Relaxed surfaces of VSiAs (P4/nmm)

Miller indices refer to the conventional cell with roughly a = 3.4 Å, c = 7.5 Å. A slab's termination, or an adsorbate's site, needn't be the most stable one. Unless it was free, the lattice is the bulk crystal's, which may come from another functional.

A (001) slab (4 As, 4 Si and 4 V atoms), relaxed in r2SCAN:
12
Lattice="3.3883 0 0 0 3.3883 0 0 0 27.7343" pbc="T T F"
As 2.541 2.541 7.305
V 0.847 0.847 8.281
Si 2.541 0.847 10.14
Si 0.847 2.541 10.14
V 2.541 2.541 12.024
As 0.847 0.847 13.001
As 2.541 2.541 14.733
V 0.847 0.847 15.711
Si 2.541 0.847 17.595
Si 0.847 2.541 17.595
V 2.541 2.541 19.453
As 0.847 0.847 20.429
